Relaxed surfaces of SbGe3Co2O12 (Cmm2)

Miller indices refer to the conventional cell with roughly a = 6.2 Å, b = 6.3 Å, c = 8.8 Å. A slab's termination, or an adsorbate's site, needn't be the most stable one. Unless it was free, the lattice is the bulk crystal's, which may come from another functional.

A (010) slab with H added as an adsorbate (12 Co, 18 Ge, 1 H, 72 O and 6 Sb atoms, net moment 1 μB), relaxed in r2SCAN+U with the first 36 atoms held:
109
Lattice="6.2254 0 0 0 17.5837 0 0 0 23.0439" pbc="T T F"
O 3.098 4.393 5.83
O 3.107 13.184 5.831
O 3.108 1.566 5.902
O 3.105 7.216 5.851
O 3.111 10.356 5.903
O 3.109 16.008 5.851
O 1.177 3.018 6.932
O 5.033 3.019 6.93
O 1.125 8.784 6.927
O 5.088 8.778 6.939
O 1.18 11.809 6.93
O 5.036 11.809 6.933
O 1.126 17.574 6.93
O 5.089 17.572 6.932
Co 6.219 1.501 7.047
O 1.181 5.782 6.972
O 5.039 5.781 6.962
Sb 3.108 8.769 7.003
Co 6.22 10.292 7.048
O 1.182 14.572 6.967
O 5.04 14.574 6.969
Sb 3.108 17.562 7.002
Ge 3.106 2.938 7.089
Ge 3.11 5.869 7.083
Co 6.223 7.284 7.126
Ge 3.107 11.728 7.091
Ge 3.11 14.662 7.083
Co 6.224 16.076 7.125
Ge 6.219 4.398 7.278
Ge 6.222 13.189 7.278
O 3.108 4.392 8.302
O 3.105 13.184 8.303
O 3.108 1.517 8.392
O 3.108 7.273 8.351
O 3.108 10.308 8.393
O 3.108 16.065 8.351
O 6.221 1.553 9.02
O 6.223 7.258 9.026
O 6.224 10.344 9.024
O 0 16.051 9.026
O 6.221 4.377 9.077
O 6.225 13.168 9.078
O 1.949 0.021 10.268
O 4.271 0.019 10.272
Sb 6.222 0.023 10.267
Co 3.109 1.504 10.275
Ge 6.22 2.919 10.27
O 1.91 2.961 10.281
O 4.304 2.961 10.274
Ge 3.107 4.414 10.272
O 1.882 5.813 10.282
O 4.332 5.813 10.274
Ge 6.22 5.845 10.271
Co 3.11 7.294 10.275
O 1.948 8.812 10.27
O 4.271 8.813 10.273
Sb 6.222 8.816 10.268
Co 3.11 10.297 10.272
Ge 6.223 11.712 10.272
O 1.912 11.751 10.274
O 4.309 11.752 10.27
Ge 3.11 13.207 10.272
O 1.883 14.607 10.275
O 4.337 14.606 10.269
Ge 6.223 14.637 10.272
Co 3.11 16.086 10.272
O 6.215 1.548 11.508
O 6.212 4.376 11.46
O 6.215 7.262 11.508
O 6.222 10.342 11.518
O 6.223 13.168 11.466
O 6.22 16.053 11.514
O 3.12 1.516 12.158
O 3.122 7.273 12.199
O 3.115 10.309 12.152
O 3.113 13.184 12.242
O 3.115 16.064 12.193
O 3.114 4.392 12.272
Ge 0.009 4.395 13.258
Ge 0.001 13.19 13.266
Co 0.002 7.28 13.405
Co 6.224 16.079 13.416
Co 0.002 1.502 13.482
Ge 3.108 2.938 13.467
O 1.183 5.793 13.545
Ge 3.109 5.869 13.469
Sb 3.117 8.77 13.543
Co 0.004 10.29 13.493
Ge 3.116 11.729 13.454
Ge 3.111 14.664 13.462
Sb 3.115 17.562 13.543
O 1.181 3 13.576
O 5.049 3.012 13.628
O 5.051 5.785 13.59
O 1.138 8.778 13.599
O 5.098 8.782 13.622
O 1.187 11.809 13.613
O 5.043 11.808 13.613
O 1.182 14.573 13.58
O 5.041 14.575 13.573
O 1.136 17.574 13.593
O 5.096 17.579 13.62
O 3.112 10.357 14.644
O 3.109 1.568 14.655
O 3.052 4.398 14.737
O 3.116 7.214 14.703
O 3.124 13.185 14.715
O 3.114 16.009 14.694
H 3.768 4.4 15.382

A (010) slab (12 Co, 18 Ge, 72 O and 6 Sb atoms, net moment 2 μB), relaxed in r2SCAN+U with the first 36 atoms held:
108
Lattice="6.2254 0 0 0 17.5837 0 0 0 23.0439" pbc="T T F"
O 3.098 4.393 5.83
O 3.107 13.184 5.831
O 3.108 1.566 5.902
O 3.105 7.216 5.851
O 3.111 10.356 5.903
O 3.109 16.008 5.851
O 1.177 3.018 6.932
O 5.033 3.019 6.93
O 1.125 8.784 6.927
O 5.088 8.778 6.939
O 1.18 11.809 6.93
O 5.036 11.809 6.933
O 1.126 17.574 6.93
O 5.089 17.572 6.932
Co 6.219 1.501 7.047
O 1.181 5.782 6.972
O 5.039 5.781 6.962
Sb 3.108 8.769 7.003
Co 6.22 10.292 7.048
O 1.182 14.572 6.967
O 5.04 14.574 6.969
Sb 3.108 17.562 7.002
Ge 3.106 2.938 7.089
Ge 3.11 5.869 7.083
Co 6.223 7.284 7.126
Ge 3.107 11.728 7.091
Ge 3.11 14.662 7.083
Co 6.224 16.076 7.125
Ge 6.219 4.398 7.278
Ge 6.222 13.189 7.278
O 3.108 4.392 8.302
O 3.105 13.184 8.303
O 3.108 1.517 8.392
O 3.108 7.273 8.351
O 3.108 10.308 8.393
O 3.108 16.065 8.351
O 6.222 1.554 9.026
O 6.217 7.262 9.006
O 6.221 10.34 9.028
O 6.223 16.053 9.028
O 6.22 4.38 9.08
O 6.221 13.166 9.079
O 1.948 0.021 10.28
O 4.271 0.021 10.267
Sb 6.222 0.025 10.272
Co 3.109 1.507 10.273
Ge 6.222 2.925 10.272
O 1.911 2.963 10.277
O 4.307 2.963 10.276
Ge 3.108 4.419 10.267
O 1.884 5.815 10.27
O 4.333 5.815 10.27
Ge 6.221 5.861 10.27
Co 3.108 7.295 10.273
O 1.949 8.814 10.265
O 4.266 8.815 10.276
Sb 6.22 8.804 10.27
Co 3.108 10.293 10.27
O 1.91 11.749 10.277
O 4.307 11.749 10.276
Ge 6.221 11.704 10.275
Ge 3.109 13.204 10.269
O 1.883 14.606 10.274
O 4.336 14.606 10.272
Ge 6.223 14.636 10.27
Co 3.109 16.086 10.272
O 6.222 1.554 11.519
O 6.222 4.385 11.47
O 6.223 7.261 11.487
O 6.221 10.333 11.525
O 6.221 13.167 11.467
O 6.222 16.052 11.515
O 3.112 1.52 12.153
O 3.107 7.274 12.206
O 3.106 10.301 12.16
O 3.11 13.183 12.242
O 3.112 16.064 12.192
O 3.111 4.401 12.252
Ge 6.224 4.396 13.265
Ge 6.22 13.193 13.264
Co 0 16.078 13.416
Co 6.224 1.5 13.494
Ge 3.112 2.939 13.457
Ge 3.11 5.871 13.475
Co 6.221 7.287 13.519
Co 6.219 10.298 13.505
Ge 3.106 11.731 13.453
Ge 3.113 14.662 13.461
Sb 3.112 17.564 13.54
O 1.185 3.02 13.614
O 5.04 3.019 13.615
O 1.18 5.781 13.61
O 5.04 5.781 13.61
Sb 3.107 8.769 13.551
O 1.178 11.812 13.613
O 5.033 11.813 13.616
O 1.183 14.575 13.57
O 5.04 14.575 13.583
O 1.129 17.576 13.614
O 5.092 17.572 13.606
O 1.125 8.783 13.665
O 5.09 8.783 13.665
O 3.114 1.565 14.642
O 3.106 10.36 14.648
O 3.111 4.39 14.726
O 3.11 7.219 14.707
O 3.099 13.185 14.714
O 3.107 16.01 14.692
